Relaxed point defects in Mg2HgSe3 (Cc)

Each is one defect in a periodic cell, named by the atoms that it adds and removes. Nearby atoms may have rearranged, and its site needn't be the most stable one. Unless it was free, the lattice is the bulk crystal's, which may come from another functional.

Si in place of one Se atom (Hg8Mg16Se23Si, charge +4), loosely relaxed in r2SCAN+rVV10:
48
Lattice="6.145 -6.3545 -6.9282 6.145 6.3545 -6.9282 8.5291 -6.3545 6.9423" pbc="T T T"
Si 13.891 -1.231 -12.421
Mg 11.146 -0.946 -10.453
Mg 14.815 -3.331 -10.11
Se 13.773 -0.909 -10.115
Se 9.949 -3.017 -9.62
Se 9.975 1.082 -9.515
Mg 10.055 -2.561 -7.175
Mg 9.803 1.19 -6.996
Mg 13.521 -5.342 -6.793
Hg 13.371 -1.073 -6.36
Se 15.969 -5.183 -6.053
Se 8.598 -0.879 -6.091
Se 5.47 5.286 -6.119
Se 12.132 -3.333 -6.01
Se 8.188 2.843 -5.741
Mg 8.717 -0.933 -3.561
Hg 12.367 1.26 -3.56
Mg 16.066 -9.417 -3.532
Mg 12.238 -7.453 -3.54
Mg 4.924 -3.168 -3.461
Hg 15.962 -5.317 -3.373
Mg 12.363 -3.193 -3.446
Hg 5.104 1.088 -3.397
Hg 8.908 -4.764 -2.894
Se 11.167 -1.046 -2.791
Se 14.659 -7.485 -2.716
Se 14.754 -3.077 -2.612
Se 7.323 -2.874 -2.599
Se 3.729 -1.067 -2.608
Se 11.067 -9.432 -2.496
Se 11.31 -5.309 -2.477
Se 7.505 0.977 -2.382
Mg 14.175 -11.549 -0.406
Hg 10.536 -1.017 -0.296
Mg 14.498 -3.489 -0.156
Hg 14.594 -7.418 -0.101
Mg 11.073 -9.475 0.049
Mg 7.319 -2.991 -0.015
Hg 3.473 -0.687 -0.044
Mg 10.922 -5.312 0.063
Se 6.082 -5.11 0.704
Se 9.727 -3.205 0.842
Se 13.474 -9.606 0.937
Se 9.791 -7.432 0.881
Se 13.283 -5.365 0.922
Se 5.992 -0.998 0.868
Mg 9.876 -7.397 3.451
Se 8.774 -5.215 4.186

Si in place of one Se atom (Hg8Mg16Se23Si, charge -1, atomic moments summing to 0.4 μB), relaxed in r2SCAN+rVV10:
48
Lattice="6.145 -6.3545 -6.9282 6.145 6.3545 -6.9282 8.5291 -6.3545 6.9423" pbc="T T T"
Mg 11.21 -0.992 -10.443
Mg 14.721 -3.19 -10.343
Se 9.892 -3.004 -9.566
Se 13.62 -1.009 -9.639
Se 9.948 1.045 -9.518
Mg 9.863 -2.957 -7.012
Hg 13.5 -1.18 -7.019
Mg 9.872 1.022 -6.966
Mg 13.419 -5.394 -6.863
Hg 6.084 -1.035 -6.86
Mg 6.189 3.162 -6.901
Si 8.576 -5.081 -6.228
Se 12.287 1.087 -6.164
Se 15.88 -5.233 -6.085
Se 12.21 -3.291 -5.995
Se 8.642 -0.988 -5.982
Se 8.551 2.923 -5.971
Hg 8.908 -5.085 -3.833
Mg 12.268 -7.4 -3.458
Hg 12.175 1.088 -3.52
Mg 15.999 -9.534 -3.437
Hg 15.919 -5.277 -3.395
Mg 5.026 -3.202 -3.443
Mg 12.299 -3.202 -3.423
Mg 8.559 -1.052 -3.409
Hg 4.866 0.974 -3.263
Se 14.692 -7.507 -2.601
Se 3.679 -1.24 -2.566
Se 11.011 -1.138 -2.629
Se 10.998 -9.44 -2.532
Se 7.383 -3.101 -2.496
Se 14.694 -3.066 -2.523
Se 7.442 1.063 -2.483
Se 11.222 -5.294 -2.441
Mg 14.611 -11.621 -0.157
Mg 11.023 -9.53 0.028
Mg 7.334 -3.111 0.037
Mg 11.013 -5.316 0.079
Hg 11.013 -1.091 0.064
Hg 3.215 -0.982 0.307
Se 13.418 -9.637 0.923
Se 9.863 -7.441 0.92
Se 13.414 -5.195 0.945
Se 9.747 -3.264 0.937
Se 6.07 -1.099 0.938
Se 13.581 -1.032 0.863
Mg 9.848 -7.417 3.469
Se 8.621 -5.296 4.25

Si in place of one Se atom (Hg8Mg16Se23Si, charge +1, atomic moments summing to 0.5 μB), relaxed in r2SCAN+rVV10:
48
Lattice="6.145 -6.3545 -6.9282 6.145 6.3545 -6.9282 8.5291 -6.3545 6.9423" pbc="T T T"
Mg 11.116 -1.137 -10.488
Se 13.709 -0.804 -10.25
Se 10.025 0.973 -9.548
Se 9.86 -3.108 -9.328
Mg 9.846 0.841 -7.021
Mg 13.512 -5.331 -6.926
Mg 9.862 -3.139 -6.761
Hg 13.492 -1.002 -6.345
Se 15.921 -5.247 -6.105
Se 12.209 1.198 -6.08
Se 8.557 2.798 -6.117
Se 12.271 -3.293 -5.969
Se 8.592 -1.12 -5.966
Si 8.061 -6.247 -5.428
Hg 8.963 -4.347 -4.126
Mg 8.671 3.216 -3.619
Mg 12.252 -7.277 -3.472
Mg 15.999 -9.513 -3.353
Hg 16.011 -5.288 -3.418
Mg 5.028 -3.227 -3.425
Mg 12.377 -3.19 -3.377
Mg 8.559 -0.869 -3.414
Hg 4.95 1.067 -3.397
Hg 12.236 1.195 -3.337
Se 11.032 -1.097 -2.718
Se 14.677 -7.459 -2.639
Se 14.773 -3.076 -2.566
Se 3.742 -1.165 -2.599
Se 11.001 -9.324 -2.545
Se 11.093 -5.194 -2.539
Se 7.379 -2.918 -2.477
Se 7.468 1.246 -2.53
Hg 10.852 -1.156 -0.068
Mg 14.395 -11.799 -0.025
Mg 11.026 -9.543 0.008
Hg 14.581 -7.446 0.015
Mg 10.958 -5.259 -0.009
Mg 14.707 -3.293 -0.026
Hg 3.503 -1.165 0.047
Mg 7.371 -3.089 0.057
Se 13.394 -1.253 0.836
Se 13.417 -9.675 0.948
Se 9.915 -7.418 0.937
Se 13.362 -5.262 0.875
Se 6.104 -1.014 0.899
Se 9.719 -3.288 1.017
Mg 9.872 -7.38 3.517
Se 8.676 -5.286 4.413

Si in place of one Se atom (Hg8Mg16Se23Si, charge +3, atomic moments summing to 0.5 μB), relaxed in r2SCAN+rVV10:
48
Lattice="6.145 -6.3545 -6.9282 6.145 6.3545 -6.9282 8.5291 -6.3545 6.9423" pbc="T T T"
Si 13.912 -1.204 -12.368
Mg 11.149 -0.966 -10.446
Se 13.761 -0.996 -10.042
Se 9.926 -3.034 -9.67
Se 9.951 1.081 -9.571
Mg 9.897 -3.044 -7.136
Mg 9.879 1.003 -7.051
Mg 13.493 -5.353 -6.869
Hg 9.403 -6.022 -6.716
Hg 13.469 -1.02 -6.373
Se 15.942 -5.183 -6.09
Se 12.207 -3.271 -6.08
Se 8.663 -1.049 -6.146
Se 5.513 5.329 -6.123
Se 8.407 2.961 -5.885
Mg 12.238 -7.44 -3.6
Mg 8.67 -0.968 -3.605
Mg 12.347 -3.213 -3.509
Hg 15.909 -5.342 -3.396
Mg 4.841 -3.088 -3.447
Hg 4.865 0.908 -3.35
Hg 12.365 1.211 -3.437
Mg 8.666 2.934 -3.282
Hg 8.848 -4.795 -2.896
Se 11.118 -1.089 -2.804
Se 14.638 -7.516 -2.704
Se 14.725 -3.081 -2.64
Se 7.269 -2.888 -2.594
Se 11.045 -9.423 -2.538
Se 11.274 -5.312 -2.508
Se 7.417 0.946 -2.486
Se 3.622 -1.137 -2.326
Hg 10.498 -1.033 -0.297
Mg 14.786 -11.474 -0.226
Mg 14.631 -3.436 -0.154
Mg 11.145 -9.536 -0.003
Hg 14.625 -7.403 -0.05
Mg 10.982 -5.299 0.049
Mg 7.189 -2.921 0.004
Se 6.095 -5.11 0.77
Se 9.649 -3.238 0.797
Se 5.849 -0.903 0.835
Se 13.535 -9.642 0.938
Se 9.904 -7.455 0.883
Se 13.358 -5.296 0.907
Mg 9.901 -3.083 3.348
Mg 9.911 -7.405 3.457
Se 8.778 -5.227 4.222

Li in place of one Hg atom (Hg15LiMg32Se48, charge -1), relaxed in r2SCAN+rVV10:
96
Lattice="-14.6741 0 -0.0141 -7.3371 12.7091 -0.0071 4.9529 0 -13.8634" pbc="T T T"
Mg -9.754 1.102 -13.858
Hg -2.336 5.262 -13.862
Mg -6.094 7.344 -13.86
Mg -13.345 7.405 -13.864
Hg -13.345 11.617 -13.877
Hg -6.019 11.599 -13.864
Mg 1.384 3.198 -13.848
Mg -6.054 3.259 -13.85
Li -9.684 5.24 -13.833
Se -10.901 7.382 -13.199
Se -7.289 1.128 -13.103
Se 0.054 1.133 -13.095
Se -3.637 7.479 -13.097
Se -3.643 3.086 -12.971
Se -10.915 3.173 -13.01
Se -7.291 5.293 -13.005
Se 0.171 5.291 -12.955
Se -14.633 9.433 -12.977
Se -7.308 9.43 -12.971
Se -10.835 11.633 -12.965
Se -3.502 11.657 -12.963
Hg -10.911 7.453 -10.598
Mg -10.932 3.164 -10.483
Mg -7.301 5.32 -10.481
Hg -7.275 1.134 -10.446
Hg 0.096 1.099 -10.439
Mg -3.591 3.161 -10.414
Mg 0.054 5.308 -10.4
Hg -3.59 7.433 -10.439
Mg -14.587 9.513 -10.419
Mg -7.27 9.499 -10.414
Mg -10.974 11.651 -10.408
Mg -3.628 11.667 -10.408
Se -12.179 5.25 -9.653
Se -4.871 5.229 -9.625
Se -15.859 11.595 -9.646
Se -8.528 11.593 -9.636
Se -4.759 1.063 -9.505
Se 2.592 1.075 -9.491
Se -8.549 3.291 -9.511
Se -1.2 3.268 -9.5
Se -8.444 7.41 -9.515
Se -1.085 7.418 -9.492
Se -12.193 9.591 -9.518
Se -4.871 9.62 -9.513
Mg -8.505 3.194 -6.951
Hg -12.181 5.286 -6.999
Hg -4.813 5.261 -6.96
Mg -8.549 7.384 -6.959
Mg -12.169 9.524 -6.955
Hg -15.828 11.602 -6.982
Hg -8.499 11.617 -6.972
Mg -4.861 1.048 -6.944
Mg -12.203 1.058 -6.944
Mg -1.156 3.191 -6.937
Mg -15.858 7.392 -6.945
Mg -4.834 9.541 -6.95
Se -9.763 1.11 -6.154
Se -6.109 7.468 -6.158
Se -2.429 1.122 -6.139
Se -13.441 7.472 -6.113
Se -17.115 9.434 -6.051
Se -13.32 11.637 -6.051
Se -13.443 3.101 -6.037
Se -6.109 3.089 -6.037
Se -9.678 5.282 -6.031
Se -2.315 5.285 -6.015
Se -9.775 9.439 -6.043
Se -5.99 11.644 -6.038
Hg -9.748 1.109 -3.476
Hg -2.378 1.122 -3.454
Mg -13.435 3.208 -3.469
Mg -6.072 3.161 -3.47
Mg -9.788 5.318 -3.467
Hg -6.051 7.436 -3.484
Mg -17.055 9.508 -3.482
Mg -9.751 9.51 -3.474
Mg -13.432 11.647 -3.484
Mg -6.099 11.658 -3.472
Mg -2.377 5.301 -3.444
Hg -13.478 7.296 -3.417
Se -7.348 5.232 -2.674
Se -18.336 11.579 -2.689
Se -10.998 11.601 -2.68
Se -7.23 1.054 -2.567
Se 0.126 1.068 -2.55
Se -11.027 3.273 -2.563
Se -3.683 3.282 -2.555
Se -10.922 7.423 -2.563
Se -3.55 7.412 -2.557
Se -14.662 9.599 -2.588
Se -7.349 9.614 -2.573
Se -14.704 5.178 -2.513
Mg -7.342 1.046 -0.006
Mg -14.668 9.51 -0.021
Mg -7.303 9.551 -0.01

Li in place of one Hg atom (Hg15LiMg32Se48, charge +1), relaxed in r2SCAN+rVV10:
96
Lattice="-14.6741 0 -0.0141 -7.3371 12.7091 -0.0071 4.9529 0 -13.8634" pbc="T T T"
Mg -2.385 0.956 -13.86
Mg -2.295 9.493 -13.855
Mg -9.754 1.023 -13.827
Mg -5.988 3.208 -13.819
Mg 1.362 3.15 -13.842
Mg -6.053 7.342 -13.847
Li -9.481 4.911 -13.579
Se -7.285 1.103 -13.125
Se 0.057 1.077 -13.095
Se -3.598 7.437 -13.102
Se -3.587 3.021 -12.955
Se -10.948 3.06 -12.965
Se 0.186 5.278 -12.987
Se -14.549 9.372 -13.007
Se -7.312 9.418 -13.033
Se -10.846 11.511 -13.003
Se -7.153 5.261 -12.946
Se -3.478 11.579 -12.942
Hg -7.255 1.117 -10.473
Mg -10.882 3.071 -10.453
Hg -3.614 7.445 -10.456
Mg -14.629 9.483 -10.451
Mg -7.279 9.556 -10.483
Hg 0.113 1.108 -10.445
Mg -3.56 3.146 -10.4
Mg -7.208 5.251 -10.433
Mg -0.012 5.324 -10.437
Mg -10.933 11.65 -10.448
Mg -3.638 11.643 -10.393
Hg -10.939 7.352 -9.906
Se -15.855 11.59 -9.684
Se -12.238 5.134 -9.644
Se -4.804 5.22 -9.561
Se -8.371 7.404 -9.561
Se -8.522 11.603 -9.626
Se -4.748 1.039 -9.546
Se 2.587 1.042 -9.455
Se -8.52 3.264 -9.494
Se -1.172 3.263 -9.48
Se -1.103 7.417 -9.48
Se -12.214 9.602 -9.536
Se -4.907 9.608 -9.533
Mg -4.858 1.072 -6.996
Hg -12.107 5.292 -6.963
Mg -8.502 7.429 -6.983
Mg -4.852 9.579 -6.978
Hg -8.48 11.591 -6.963
Hg -15.851 11.658 -7.033
Mg -12.228 1.066 -6.93
Mg -8.468 3.199 -6.944
Mg -1.172 3.211 -6.921
Hg -4.753 5.248 -6.901
Mg -15.894 7.424 -6.937
Mg -12.199 9.564 -6.941
Se -2.426 1.117 -6.191
Se -9.784 1.153 -6.174
Se -6.088 7.48 -6.22
Se -9.625 5.315 -6.057
Se -13.451 7.464 -6.127
Se -9.796 9.432 -6.062
Se -17.134 9.493 -6.111
Se -13.344 11.688 -6.104
Se -13.444 3.147 -6.021
Se -6.085 3.096 -6.025
Se -6.001 11.662 -6.007
Se -2.263 5.31 -5.92
Hg -2.499 1.16 -3.552
Mg -13.196 2.793 -3.552
Hg -6.314 7.513 -3.589
Mg -17.178 9.62 -3.565
Mg -13.431 11.833 -3.559
Hg -9.69 1.134 -3.525
Mg -6.058 3.252 -3.471
Mg -9.817 5.367 -3.503
Hg -13.401 7.748 -3.483
Mg -9.806 9.568 -3.493
Mg -6.175 11.673 -3.453
Mg -2.548 5.48 -3.378
Se -7.402 5.268 -2.683
Se -3.784 7.577 -2.71
Se -14.776 9.863 -2.709
Se -11.04 11.646 -2.692
Se -18.402 11.692 -2.718
Se -7.232 1.169 -2.55
Se -10.937 7.462 -2.559
Se 0.003 1.064 -2.526
Se -10.993 3.319 -2.535
Se -3.67 3.341 -2.544
Se -7.44 9.673 -2.543
Se -14.997 5.945 -2.015
Mg -18.368 7.339 -0.213
Mg -14.594 9.512 -0.208
Hg -18.316 11.608 -0.058
Hg -7.291 5.194 -0.007
Se -15.718 7.114 -0.02
Hg -10.911 11.586 -0.014

Sb in place of one Se atom (Hg8Mg16SbSe23, charge +1), loosely relaxed in r2SCAN+rVV10:
48
Lattice="6.145 -6.3545 -6.9282 6.145 6.3545 -6.9282 8.5291 -6.3545 6.9423" pbc="T T T"
Mg 11.105 -1.144 -10.508
Se 13.681 -0.741 -10.26
Se 10.019 0.966 -9.562
Se 9.868 -3.126 -9.319
Mg 13.543 -5.333 -6.963
Mg 17.086 -3.161 -6.96
Mg 9.783 0.847 -7.036
Mg 6.207 3.104 -6.974
Mg 9.866 -3.163 -6.748
Hg 13.436 -1.025 -6.366
Se 8.604 2.882 -6.169
Se 15.933 -5.265 -6.131
Se 12.163 1.167 -6.11
Se 12.27 -3.334 -5.958
Se 8.588 -1.146 -5.983
Sb 8.06 -5.865 -5.641
Hg 9.144 -4.362 -3.68
Mg 8.66 3.3 -3.681
Mg 12.312 -7.349 -3.497
Mg 4.993 -3.237 -3.469
Hg 16.019 -5.293 -3.45
Mg 12.43 -3.153 -3.38
Mg 8.562 -0.825 -3.449
Hg 4.974 1.062 -3.396
Hg 12.229 1.181 -3.38
Mg 16.006 -9.549 -3.334
Se 11.016 -1.113 -2.72
Se 10.987 -9.334 -2.583
Se 14.717 -7.475 -2.642
Se 14.811 -3.075 -2.575
Se 3.767 -1.159 -2.624
Se 7.497 1.302 -2.56
Se 11.288 -5.227 -2.459
Se 7.342 -2.858 -2.483
Mg 14.132 -11.794 -0.054
Hg 10.765 -1.234 -0.065
Hg 14.582 -7.465 0.004
Mg 7.376 -3.159 0.043
Mg 11.022 -5.297 0.069
Hg 3.689 -1.123 0.056
Se 13.293 -1.308 0.827
Se 13.299 -9.617 0.918
Se 9.858 -7.413 0.937
Se 13.432 -5.252 0.878
Se 6.236 -1.049 0.893
Se 9.694 -3.374 1.033
Mg 9.89 -7.373 3.521
Se 8.636 -5.305 4.416

Sb in place of one Se atom (Hg8Mg16SbSe23, charge +3), loosely relaxed in r2SCAN+rVV10:
48
Lattice="6.145 -6.3545 -6.9282 6.145 6.3545 -6.9282 8.5291 -6.3545 6.9423" pbc="T T T"
Mg 10.955 -1.161 -10.523
Se 9.944 0.88 -9.361
Se 9.851 -3.363 -9.253
Se 13.269 -1.301 -9.333
Mg 10.988 -1.166 -7.42
Mg 17.289 -3.321 -6.967
Hg 6.241 -1.16 -6.968
Mg 6.178 3.151 -6.955
Mg 13.448 -5.436 -6.95
Mg 9.632 1.554 -6.868
Sb 9.403 -4.037 -6.683
Hg 13.976 -0.723 -6.708
Se 11.925 -3.378 -6.112
Se 8.768 -0.736 -6.091
Se 12.15 1.036 -6.098
Se 15.856 -5.219 -6.046
Se 8.508 3.579 -5.965
Mg 12.281 -7.566 -3.541
Mg 12.169 -3.348 -3.459
Mg 8.656 -1.033 -3.545
Hg 4.98 0.631 -3.507
Hg 15.886 -5.405 -3.358
Mg 4.943 -3.361 -3.447
Mg 8.557 3.105 -3.441
Hg 12.192 0.95 -3.305
Hg 8.459 -5.425 -2.868
Se 14.692 -7.646 -2.656
Se 10.972 -9.534 -2.573
Se 11.052 -5.49 -2.585
Se 14.586 -3.229 -2.585
Se 7.362 -3.108 -2.623
Se 10.995 -1.276 -2.596
Se 7.442 0.991 -2.566
Se 3.675 -1.363 -2.511
Mg 14.219 -11.9 -0.133
Mg 11.159 -5.354 -0.01
Mg 7.327 -3.184 -0.018
Hg 10.629 -1.178 0.069
Hg 3.522 -0.418 0.148
Se 13.544 -5.308 0.838
Se 13.551 -9.736 0.928
Se 9.7 -3.485 0.946
Se 13.29 -1.271 0.881
Se 6.143 -1.145 0.866
Se 10.144 -7.533 1.005
Mg 9.814 -3.348 3.517
Mg 9.827 -7.594 3.568
Se 8.652 -5.462 4.369

Sb in place of one Se atom (Hg8Mg16SbSe23, charge +2, atomic moments summing to 0.6 μB), loosely relaxed in r2SCAN+rVV10:
48
Lattice="6.145 -6.3545 -6.9282 6.145 6.3545 -6.9282 8.5291 -6.3545 6.9423" pbc="T T T"
Mg 11.001 -1.104 -10.6
Se 13.448 -1.123 -9.681
Se 9.958 0.915 -9.378
Se 9.91 -3.086 -9.346
Mg 10.778 -1.473 -7.39
Hg 13.998 -0.794 -7.176
Mg 13.398 -5.522 -6.898
Mg 17.238 -3.296 -6.931
Hg 6.17 -1.113 -6.912
Mg 9.679 1.395 -6.858
Sb 9.269 -4.28 -6.217
Se 12.155 0.857 -6.149
Se 15.825 -5.236 -6.044
Se 11.824 -3.53 -6.033
Se 8.692 -0.82 -6.011
Se 8.489 3.373 -5.972
Mg 12.315 -7.576 -3.51
Hg 8.729 -5.26 -3.519
Mg 8.58 -1.052 -3.458
Hg 15.94 -5.385 -3.355
Mg 12.225 -3.355 -3.413
Mg 4.925 -3.264 -3.37
Hg 12.224 0.916 -3.392
Mg 8.607 3.092 -3.426
Hg 4.91 0.929 -3.32
Se 11.019 -9.568 -2.554
Se 14.704 -7.597 -2.609
Se 14.638 -3.189 -2.582
Se 7.354 -3.148 -2.575
Se 10.983 -1.28 -2.623
Se 11.175 -5.496 -2.496
Se 3.664 -1.219 -2.47
Se 7.45 1.026 -2.497
Mg 14.238 -11.772 -0.187
Mg 7.309 -3.324 0.008
Mg 14.668 -3.232 -0.019
Hg 10.699 -1.165 0.041
Mg 11.114 -5.36 0.064
Hg 3.434 -0.606 0.331
Se 13.368 -1.176 0.786
Se 13.489 -5.28 0.933
Se 6.126 -1.263 0.888
Se 13.49 -9.694 0.986
Se 10.021 -7.524 0.996
Se 9.701 -3.434 0.961
Mg 9.912 -3.227 3.521
Mg 9.815 -7.511 3.578
Se 8.676 -5.346 4.324

Sb in place of one Se atom (Hg16Mg32SbSe47, charge -1), relaxed in r2SCAN+rVV10:
96
Lattice="-14.6741 0 -0.0141 -7.3371 12.7091 -0.0071 4.9529 0 -13.8634" pbc="T T T"
Hg -13.456 11.733 -13.759
Sb -7.384 1.297 -13.286
Se 0.021 1.132 -13.079
Se -10.93 7.431 -13.09
Se -3.611 7.496 -13.097
Se -11.05 3.11 -12.97
Se -3.535 3.126 -12.956
Se 0.175 5.304 -12.955
Se -7.151 5.376 -12.961
Se -14.612 9.377 -12.979
Se -7.324 9.444 -12.969
Se -10.832 11.6 -12.974
Se -3.594 11.577 -12.961
Hg -7.194 1.178 -10.645
Hg 0.097 1.096 -10.414
Mg -3.585 3.139 -10.39
Mg -10.892 3.168 -10.404
Mg -7.301 5.307 -10.396
Mg 0.054 5.316 -10.404
Hg -3.579 7.448 -10.434
Hg -10.928 7.475 -10.42
Mg -14.603 9.519 -10.428
Mg -7.243 9.536 -10.415
Mg -10.959 11.684 -10.429
Mg -3.581 11.665 -10.399
Se -15.823 11.618 -9.651
Se -12.189 5.243 -9.633
Se -4.85 5.232 -9.628
Se -8.519 11.597 -9.625
Se -4.732 1.063 -9.464
Se 2.603 1.068 -9.496
Se -8.539 3.305 -9.452
Se -1.181 3.276 -9.504
Se -8.409 7.448 -9.515
Se -1.08 7.412 -9.492
Se -12.204 9.637 -9.506
Se -4.855 9.627 -9.508
Mg -12.168 1.05 -6.954
Mg -1.144 3.189 -6.951
Hg -12.162 5.248 -6.977
Hg -4.827 5.242 -6.968
Mg -15.855 7.378 -6.955
Mg -8.514 7.434 -6.968
Mg -4.811 9.543 -6.955
Hg -15.856 11.611 -7.021
Hg -8.474 11.624 -6.964
Mg -4.888 1.032 -6.941
Mg -8.504 3.208 -6.925
Mg -12.168 9.562 -6.948
Se -2.44 1.124 -6.201
Se -13.422 7.471 -6.162
Se -6.083 7.473 -6.165
Se -9.751 1.121 -6.138
Se -9.649 5.336 -6.071
Se -17.1 9.413 -6.072
Se -5.972 11.645 -6.053
Se -13.435 3.08 -6.047
Se -6.104 3.089 -6.026
Se -2.316 5.271 -6.034
Se -9.769 9.46 -6.048
Se -13.349 11.637 -6.032
Hg -2.426 1.089 -3.563
Hg -9.797 1.004 -3.455
Mg -13.382 3.154 -3.477
Mg -6.091 3.165 -3.47
Mg -2.427 5.282 -3.48
Mg -9.734 5.369 -3.536
Hg -13.404 7.437 -3.497
Hg -6.034 7.485 -3.501
Mg -17.051 9.49 -3.526
Mg -9.732 9.542 -3.491
Mg -13.455 11.675 -3.482
Mg -6.068 11.667 -3.489
Se -10.957 3.321 -2.681
Se -14.667 5.215 -2.692
Se -7.317 5.272 -2.698
Se -18.336 11.497 -2.694
Se -11.017 11.598 -2.695
Se -7.254 1.07 -2.571
Se 0.06 1.059 -2.633
Se -3.689 3.255 -2.585
Se -10.89 7.446 -2.586
Se -3.537 7.399 -2.579
Se -14.669 9.61 -2.589
Se -7.339 9.64 -2.584
Mg -14.945 1.004 -0.102
Mg -10.801 3.411 -0.119
Mg -7.372 1.011 -0.013
Mg -3.692 3.205 -0.026
Hg -14.596 5.198 -0.018
Hg -7.256 5.304 -0.028
Mg -18.306 7.388 -0.032
Mg -10.992 7.464 -0.03
Mg -14.66 9.523 -0.025
Mg -7.259 9.555 -0.018
Hg -11.042 11.615 -0.024

Sb in place of one Se atom (Hg16Mg32SbSe47, atomic moments summing to 0.5 μB), relaxed in r2SCAN+rVV10:
96
Lattice="-14.6741 0 -0.0141 -7.3371 12.7091 -0.0071 4.9529 0 -13.8634" pbc="T T T"
Hg -13.545 11.592 -13.767
Sb -7.316 1.235 -13.185
Se 0.006 1.136 -13.072
Se -10.951 7.472 -13.075
Se -3.624 7.47 -13.088
Se -10.987 3.109 -12.974
Se -3.656 3.092 -12.973
Se 0.154 5.272 -12.958
Se -14.649 9.313 -12.958
Se -7.311 9.494 -12.973
Se -10.906 11.616 -12.987
Se -3.499 11.639 -12.986
Se -7.224 5.432 -12.939
Hg -7.092 1.15 -10.523
Hg 0.094 1.099 -10.402
Mg -10.871 3.158 -10.397
Mg -3.589 3.162 -10.396
Mg -7.303 5.314 -10.371
Mg 0.065 5.32 -10.4
Hg -3.577 7.441 -10.421
Hg -10.921 7.471 -10.398
Mg -14.603 9.52 -10.401
Mg -7.224 9.541 -10.415
Mg -10.95 11.666 -10.434
Mg -3.561 11.686 -10.409
Se -12.172 5.232 -9.645
Se -4.856 5.236 -9.613
Se -15.805 11.639 -9.633
Se -8.515 11.595 -9.63
Se 2.607 1.07 -9.505
Se -8.507 3.272 -9.457
Se -1.187 3.283 -9.517
Se -1.077 7.412 -9.486
Se -8.403 7.458 -9.508
Se -12.203 9.637 -9.504
Se -4.828 9.641 -9.527
Se -4.668 1.063 -9.421
Mg -12.17 1.049 -6.961
Mg -1.14 3.197 -6.963
Hg -12.144 5.264 -6.984
Mg -8.508 7.429 -6.96
Mg -4.795 9.54 -6.97
Hg -15.837 11.618 -6.988
Hg -8.467 11.598 -6.971
Mg -4.867 1.034 -6.894
Mg -8.486 3.2 -6.919
Hg -4.82 5.241 -6.948
Mg -15.854 7.386 -6.949
Mg -12.161 9.559 -6.948
Se -2.41 1.118 -6.202
Se -13.417 7.472 -6.166
Se -6.075 7.477 -6.166
Se -9.752 1.124 -6.134
Se -13.425 3.092 -6.075
Se -9.638 5.323 -6.066
Se -17.09 9.428 -6.061
Se -5.96 11.637 -6.069
Se -6.096 3.087 -6.007
Se -2.308 5.275 -6.035
Se -9.768 9.45 -6.042
Se -13.333 11.634 -6.018
Hg -2.448 1.094 -3.573
Hg -9.736 0.98 -3.466
Mg -13.378 3.177 -3.518
Mg -6.07 3.167 -3.453
Mg -9.747 5.348 -3.528
Mg -2.423 5.287 -3.486
Hg -13.388 7.462 -3.504
Hg -6.038 7.462 -3.505
Mg -17.052 9.497 -3.51
Mg -9.72 9.529 -3.49
Mg -6.054 11.636 -3.516
Mg -13.435 11.663 -3.468
Se 0.097 1.058 -2.705
Se -10.969 3.279 -2.671
Se -14.658 5.232 -2.716
Se -7.327 5.254 -2.693
Se -18.334 11.514 -2.668
Se -10.992 11.595 -2.683
Se -7.227 1.066 -2.559
Se -3.669 3.26 -2.562
Se -10.883 7.435 -2.578
Se -3.538 7.397 -2.582
Se -14.671 9.616 -2.577
Se -7.328 9.625 -2.585
Mg -14.981 1.061 -0.242
Mg -10.873 3.576 -0.16
Hg -14.662 5.273 -0.063
Mg -7.393 1.008 -0.009
Mg -3.661 3.184 -0.004
Hg -7.279 5.267 -0.031
Mg -18.313 7.35 -0.044
Mg -11.005 7.495 -0.023
Mg -7.287 9.526 -0.028
Mg -14.665 9.557 -0.016
Hg -10.999 11.657 -0.018
